Relaxed crystal structures

Cs3InS3 (C2/m), relaxed in r2SCAN+rVV10:
{"group": "C2/m", "cell": {"a": 9.286, "b": 13.685, "c": 8.323, "beta": 103.55}, "sites": [["Cs", "4g", 0, 0.1741, 0], ["Cs", "4h", 0, 0.2572, 0.5], ["Cs", "4i", 0.3847, 0, 0.1492], ["In", "4i", 0.1688, 0, 0.6523], ["S", "4i", 0.1036, 0, 0.3396], ["S", "8j", 0.2063, 0.3538, 0.2201]]}

In4ZrS8 (R3m), relaxed in r2SCAN+rVV10:
{"group": "R3m", "cell": {"a": 7.552, "c": 18.455}, "sites": [["In", "3a", 0, 0, 0], ["Zr", "3a", 0, 0, 0.6088], ["In", "9b", 0.8232, 0.1768, 0.7939], ["S", "3a", 0, 0, 0.3793], ["S", "9b", 0.501, 0.499, 0.8776], ["S", "3a", 0, 0, 0.8643], ["S", "9b", 0.153, 0.847, 0.7091]]}

CdIn2Zr2S8 (Imm2), relaxed in r2SCAN+rVV10:
{"group": "Imm2", "cell": {"a": 7.487, "b": 7.526, "c": 10.86}, "sites": [["Cd", "2a", 0, 0, 0], ["Zr", "4c", 0.238, 0, 0.6181], ["In", "4d", 0, 0.2414, 0.3871], ["S", "4c", 0.2467, 0, 0.3877], ["S", "4d", 0, 0.2356, 0.6359], ["S", "4c", 0.2717, 0, 0.8659], ["S", "4d", 0, 0.2689, 0.1382]]}

CdIn2Zr2S8 (Imm2), relaxed in r2SCAN:
{"group": "Imm2", "cell": {"a": 7.521, "b": 7.57, "c": 10.934}, "sites": [["Cd", "2a", 0, 0, 0], ["Zr", "4c", 0.2377, 0, 0.6179], ["In", "4d", 0, 0.2419, 0.3859], ["S", "4c", 0.2443, 0, 0.3889], ["S", "4d", 0, 0.2335, 0.6343], ["S", "4c", 0.2719, 0, 0.8654], ["S", "4d", 0, 0.2697, 0.1375]]}

CdIn2Zr2S8 (C2221), relaxed in r2SCAN+rVV10:
{"group": "C222_1", "cell": {"a": 10.712, "b": 10.776, "c": 10.595}, "sites": [["Cd", "4a", 0.2473, 0, 0], ["Zr", "8c", 0.8654, 0.6137, 0.6211], ["In", "8c", 0.6282, 0.3815, 0.6208], ["S", "8c", 0.6313, 0.3772, 0.3764], ["S", "8c", 0.8801, 0.618, 0.3822], ["S", "8c", 0.1167, 0.8595, 0.8662], ["S", "8c", 0.3859, 0.1342, 0.8653]]}

CdIn2ZrS6 (I41/amd), relaxed in r2SCAN+rVV10:
{"group": "I4_1/amd", "origin": 2, "cell": {"a": 7.581, "c": 32.979}, "sites": [["Cd", "8e", 0, 0.25, 0.2039], ["Zr", "8c", 0, 0, 0], ["In", "16h", 0, 0.987, 0.3349], ["S", "16h", 0, 0.9827, 0.2507], ["S", "16h", 0, 0.0095, 0.078], ["S", "16h", 0, 0.0249, 0.4139]]}

CdIn2ZrS6 (I41md), relaxed in r2SCAN+rVV10:
{"group": "I4_1md", "cell": {"a": 7.579, "c": 32.734}, "sites": [["Cd", "4a", 0, 0, 0.2045], ["Cd", "4a", 0, 0, 0.541], ["In", "8b", 0, 0.7513, -0.0064], ["Zr", "8b", 0, 0.7325, 0.3329], ["In", "8b", 0, 0.7686, 0.6651], ["S", "8b", 0, 0.7368, 0.2527], ["S", "8b", 0, 0.7678, 0.7461], ["S", "8b", 0, 0.7679, 0.0812], ["S", "8b", 0, 0.7456, 0.9156], ["S", "8b", 0, 0.7732, 0.4111], ["S", "8b", 0, 0.7248, 0.5833]]}

LiInZr2S6 (I41/amd), relaxed in r2SCAN+rVV10:
{"group": "I4_1/amd", "origin": 2, "cell": {"a": 7.462, "c": 32.038}, "sites": [["Li", "8e", 0, 0.25, 0.2085], ["In", "8c", 0, 0, 0], ["Zr", "16h", 0, 0.9882, 0.3342], ["S", "16h", 0, 0.9907, 0.2533], ["S", "16h", 0, 0.0122, 0.0849], ["S", "16h", 0, 0.0156, 0.4147]]}

LiInHf2S6 (I41/amd), relaxed in r2SCAN+rVV10:
{"group": "I4_1/amd", "origin": 2, "cell": {"a": 7.41, "c": 31.899}, "sites": [["Li", "8e", 0, 0.25, 0.2083], ["In", "8c", 0, 0, 0], ["Hf", "16h", 0, 0.988, 0.3343], ["S", "16h", 0, 0.9931, 0.254], ["S", "16h", 0, 0.012, 0.0851], ["S", "16h", 0, 0.0165, 0.4144]]}

LiInHfZrS6 (C2/c), relaxed in r2SCAN+rVV10:
{"group": "C2/c", "cell": {"a": 10.518, "b": 10.518, "c": 16.805, "beta": 108.03}, "sites": [["Li", "8f", 0.3333, 0.1257, 0.4168], ["In", "4a", 0, 0, 0], ["In", "4c", 0.25, 0.25, 0], ["Zr", "8f", 0.3267, 0.9929, 0.6687], ["Hf", "8f", 0.5885, 0.2548, 0.6683], ["S", "8f", 0.2493, 0.9959, 0.5069], ["S", "8f", 0.5079, 0.2541, 0.5078], ["S", "8f", 0.0892, 0.0073, 0.1699], ["S", "8f", 0.3272, 0.2452, 0.1702], ["S", "8f", 0.4226, 0.0092, 0.83], ["S", "8f", 0.6556, 0.2431, 0.8283]]}

LiInHfZrS6 (C2), relaxed in r2SCAN+rVV10:
{"group": "C2", "cell": {"a": 6.444, "b": 10.975, "c": 6.496, "beta": 109.94}, "sites": [["Li", "2b", 0, 0, 0.5], ["In", "2a", 0, 0.4996, 0], ["Zr", "2a", 0, 0.1659, 0], ["Hf", "2a", 0, 0.8333, 0], ["S", "4c", 0.2344, -0.0019, 0.2426], ["S", "4c", 0.2562, 0.3313, 0.2383], ["S", "4c", 0.2516, 0.6693, 0.2383]]}

LiInHfZrS6 (C2/c), relaxed in r2SCAN+rVV10:
{"group": "C2/c", "cell": {"a": 10.448, "b": 10.448, "c": 16.551, "beta": 108.12}, "sites": [["Li", "4b", 0, 0.5, 0], ["Li", "4d", 0.25, 0.25, 0.5], ["In", "4a", 0, 0, 0], ["In", "4c", 0.25, 0.25, 0], ["Zr", "8f", 0.3289, 0.9943, 0.6705], ["Hf", "8f", 0.5877, 0.2535, 0.6697], ["S", "8f", 0.2531, 1.0007, 0.5052], ["S", "8f", 0.5024, 0.2496, 0.506], ["S", "8f", 0.0868, 0.0059, 0.1682], ["S", "8f", 0.3277, 0.2468, 0.1683], ["S", "8f", 0.4211, 0.0063, 0.8324], ["S", "8f", 0.6595, 0.2456, 0.8307]]}
